Relaxed structures: Fm-3m CaF2(111) on Fm-3m MgSe(100)

6 cells of CaF2(111) on 5 of MgSe(100), with [10-1] along [011]; the film is strained by +0.4% and −3.4% in the plane and +1.7% along its normal. The learned potential PET-MAD placed the film on the substrate, for up to three pairs of terminations. DFT then relaxed up to 6 Å on each side of the interface, with the rest of the substrate held and the rest of the film rigid, and the same atoms of each slab alone.

The interface (36 Ca, 72 F, 35 Mg and 35 Se atoms), relaxed in r2SCAN+rVV10:
178
Lattice="3.8544 0 0 0 19.2722 0 0 0 50.4" pbc="T T F"
Se 1.933 1.92 6.975
Se 1.933 5.774 6.975
Se 1.933 9.629 6.975
Se 1.933 13.483 6.975
Se 1.933 17.338 6.975
Mg 0.005 3.851 7.188
Mg 0.005 7.705 7.188
Mg 0.005 11.559 7.188
Mg 0.005 15.414 7.188
Mg 0.005 19.268 7.188
Mg 1.928 1.928 9.712
Mg 1.928 5.783 9.712
Mg 1.928 9.637 9.712
Mg 1.928 13.492 9.712
Mg 1.928 17.346 9.712
Se 3.853 3.852 9.819
Se 3.853 7.706 9.819
Se 3.853 11.561 9.819
Se 3.853 15.415 9.819
Se 3.853 19.269 9.819
Mg 0 0 12.506
Se 1.927 1.927 12.506
Mg 0 3.854 12.506
Se 1.927 5.782 12.506
Mg 0 7.709 12.506
Se 1.927 9.636 12.506
Mg 0 11.563 12.506
Se 1.927 13.491 12.506
Mg 0 15.418 12.506
Se 1.927 17.345 12.506
Se 0 0 15.232
Mg 1.927 1.927 15.232
Se 0 3.854 15.232
Mg 1.927 5.782 15.232
Se 0 7.709 15.232
Mg 1.927 9.636 15.232
Se 0 11.563 15.232
Mg 1.927 13.491 15.232
Se 0 15.418 15.232
Mg 1.927 17.345 15.232
Mg 0 0 17.957
Se 1.927 1.927 17.957
Mg 0 3.854 17.957
Se 1.927 5.782 17.957
Mg 0 7.709 17.957
Se 1.927 9.636 17.957
Mg 0 11.563 17.957
Se 1.927 13.491 17.957
Mg 0 15.418 17.957
Se 1.927 17.345 17.957
Se 0.022 3.849 20.621
Mg 1.93 1.886 20.721
Mg 1.953 5.815 20.741
Se 0.015 7.737 20.728
Mg 1.923 9.669 20.733
Se 3.841 11.579 20.673
Mg 1.926 13.496 20.682
Se 0.005 15.42 20.672
Mg 1.923 17.33 20.706
Se 3.845 19.246 20.71
Mg 0.005 3.86 23.186
Se 1.938 1.919 23.448
Mg 3.842 7.782 23.45
Mg 0.037 11.626 23.385
Se 1.902 13.524 23.403
Mg 3.745 15.382 23.369
Mg 0.137 19.216 23.446
Se 1.988 5.749 23.47
Se 1.907 9.75 23.493
Se 1.935 17.296 23.467
F 3.614 8.15 25.374
F 0.383 11.896 25.427
F 3.238 15.357 25.472
F 0.539 18.92 25.551
F 2.833 2.645 26.18
F 0.797 5.634 26.268
Ca 2.769 13.256 26.399
Ca 0.935 16.603 26.422
Ca 0.694 9.921 26.478
Ca 2.638 0.511 26.646
Ca 2.736 6.629 26.741
Ca 0.884 3.557 26.921
F 2.598 10.949 27.211
F 0.933 14.285 27.226
F 2.798 17.539 27.273
F 1.09 8 27.544
F 0.783 1.35 27.585
F 2.771 4.601 27.724
F 2.811 13.23 28.817
F 0.862 16.467 28.85
F 2.739 0.343 29.04
F 0.761 10.137 28.962
F 2.856 6.849 29.086
F 0.861 3.565 29.205
Ca 0.866 14.307 29.699
Ca 0.885 7.931 29.829
Ca 2.727 11.119 29.765
Ca 2.782 17.494 29.782
Ca 0.83 1.412 29.892
Ca 2.8 4.681 29.935
F 2.789 15.335 30.547
F 2.774 9.007 30.629
F 0.839 12.217 30.592
F 0.844 18.498 30.633
F 2.774 2.465 30.685
F 0.881 5.772 30.676
F 0.854 1.501 32.197
F 2.782 4.713 32.197
F 0.854 7.925 32.197
F 2.782 11.137 32.197
F 0.854 14.349 32.197
F 2.782 17.561 32.197
Ca 2.781 2.554 33.008
Ca 0.854 5.766 33.008
Ca 2.781 8.978 33.008
Ca 0.854 12.19 33.008
Ca 2.781 15.402 33.008
Ca 0.854 18.614 33.008
F 2.781 0.396 33.818
F 0.854 3.608 33.818
F 2.781 6.82 33.818
F 0.854 10.032 33.818
F 2.781 13.244 33.818
F 0.854 16.456 33.818
F 2.782 2.572 35.382
F 0.854 5.784 35.382
F 2.782 8.996 35.382
F 0.854 12.208 35.382
F 2.782 15.42 35.382
F 0.854 18.632 35.382
Ca 2.781 0.413 36.193
Ca 0.854 3.625 36.193
Ca 2.781 6.837 36.193
Ca 0.854 10.049 36.193
Ca 2.781 13.261 36.193
Ca 0.854 16.473 36.193
F 0.854 1.466 37.003
F 2.781 4.678 37.003
F 0.854 7.891 37.003
F 2.781 11.102 37.003
F 0.854 14.315 37.003
F 2.781 17.527 37.003
F 2.782 0.451 38.566
F 0.855 3.663 38.566
F 2.782 6.875 38.566
F 0.855 10.087 38.566
F 2.782 13.299 38.566
F 0.855 16.511 38.566
Ca 0.852 1.509 39.383
Ca 2.779 4.721 39.383
Ca 0.852 7.933 39.383
Ca 2.779 11.145 39.383
Ca 0.852 14.357 39.383
Ca 2.779 17.569 39.383
F 2.783 2.566 40.191
F 0.856 5.778 40.191
F 2.783 8.99 40.191
F 0.856 12.202 40.191
F 2.783 15.414 40.191
F 0.856 18.626 40.191
F 0.86 1.545 41.733
F 2.787 4.757 41.733
F 0.86 7.97 41.733
F 2.787 11.181 41.733
F 0.86 14.393 41.733
F 2.787 17.606 41.733
Ca 2.786 2.601 42.55
Ca 0.859 5.813 42.55
Ca 2.786 9.025 42.55
Ca 0.859 12.237 42.55
Ca 2.786 15.449 42.55
Ca 0.859 18.661 42.55
F 2.788 0.459 43.389
F 0.861 3.671 43.389
F 2.788 6.883 43.389
F 0.861 10.095 43.389
F 2.788 13.307 43.389
F 0.861 16.52 43.389

The strained slab of Fm-3m CaF2(111) alone (36 Ca and 72 F atoms), relaxed in r2SCAN+rVV10:
108
Lattice="3.8544 0 0 0 19.2722 0 0 0 30.72" pbc="T T F"
F 2.795 2.513 6.596
F 0.868 5.725 6.596
F 2.794 8.937 6.597
F 0.868 12.149 6.596
F 2.795 15.361 6.596
F 0.868 18.573 6.596
Ca 2.795 0.37 7.423
Ca 0.867 3.582 7.422
Ca 2.794 6.794 7.422
Ca 0.867 10.006 7.423
Ca 2.795 13.218 7.422
Ca 0.868 16.43 7.422
F 0.868 1.427 8.236
F 2.795 4.638 8.235
F 0.867 7.851 8.236
F 2.795 11.063 8.236
F 0.867 14.275 8.236
F 2.795 17.487 8.236
F 2.795 0.406 9.776
F 0.867 3.618 9.776
F 2.794 6.83 9.776
F 0.867 10.042 9.776
F 2.794 13.254 9.776
F 0.867 16.466 9.776
Ca 0.867 1.465 10.589
Ca 2.794 4.677 10.588
Ca 0.866 7.889 10.588
Ca 2.794 11.101 10.588
Ca 0.866 14.313 10.588
Ca 2.794 17.525 10.588
F 2.794 2.524 11.397
F 0.866 5.736 11.397
F 2.794 8.948 11.397
F 0.866 12.16 11.397
F 2.794 15.372 11.397
F 0.867 18.584 11.397
F 0.866 1.505 12.956
F 2.793 4.717 12.956
F 0.866 7.929 12.956
F 2.793 11.141 12.956
F 0.866 14.353 12.956
F 2.793 17.565 12.956
Ca 2.793 2.558 13.767
Ca 0.866 5.771 13.767
Ca 2.793 8.983 13.767
Ca 0.866 12.195 13.767
Ca 2.793 15.407 13.767
Ca 0.866 18.619 13.767
F 2.793 0.4 14.576
F 0.866 3.612 14.576
F 2.793 6.824 14.576
F 0.866 10.036 14.576
F 2.793 13.248 14.576
F 0.866 16.46 14.576
F 2.793 2.576 16.14
F 0.866 5.788 16.14
F 2.793 9 16.14
F 0.866 12.212 16.14
F 2.793 15.424 16.14
F 0.866 18.636 16.14
Ca 2.793 0.417 16.951
Ca 0.866 3.629 16.951
Ca 2.793 6.841 16.951
Ca 0.866 10.053 16.951
Ca 2.793 13.265 16.951
Ca 0.866 16.477 16.951
F 0.866 1.471 17.761
F 2.793 4.683 17.761
F 0.866 7.895 17.761
F 2.793 11.107 17.761
F 0.866 14.319 17.761
F 2.793 17.531 17.761
F 2.794 0.455 19.325
F 0.867 3.667 19.325
F 2.794 6.879 19.325
F 0.867 10.091 19.325
F 2.794 13.304 19.325
F 0.867 16.516 19.325
Ca 0.864 1.514 20.142
Ca 2.791 4.726 20.142
Ca 0.864 7.938 20.142
Ca 2.791 11.15 20.142
Ca 0.864 14.362 20.142
Ca 2.791 17.574 20.142
F 2.795 2.57 20.95
F 0.867 5.782 20.95
F 2.795 8.995 20.95
F 0.867 12.207 20.95
F 2.795 15.419 20.95
F 0.867 18.631 20.95
F 0.872 1.55 22.491
F 2.799 4.762 22.491
F 0.872 7.974 22.491
F 2.799 11.186 22.491
F 0.872 14.398 22.491
F 2.799 17.61 22.491
Ca 2.797 2.605 23.309
Ca 0.87 5.817 23.309
Ca 2.797 9.029 23.309
Ca 0.87 12.241 23.309
Ca 2.797 15.453 23.309
Ca 0.87 18.665 23.309
F 2.799 0.464 24.148
F 0.872 3.676 24.148
F 2.799 6.888 24.148
F 0.872 10.1 24.148
F 2.799 13.312 24.148
F 0.872 16.524 24.148
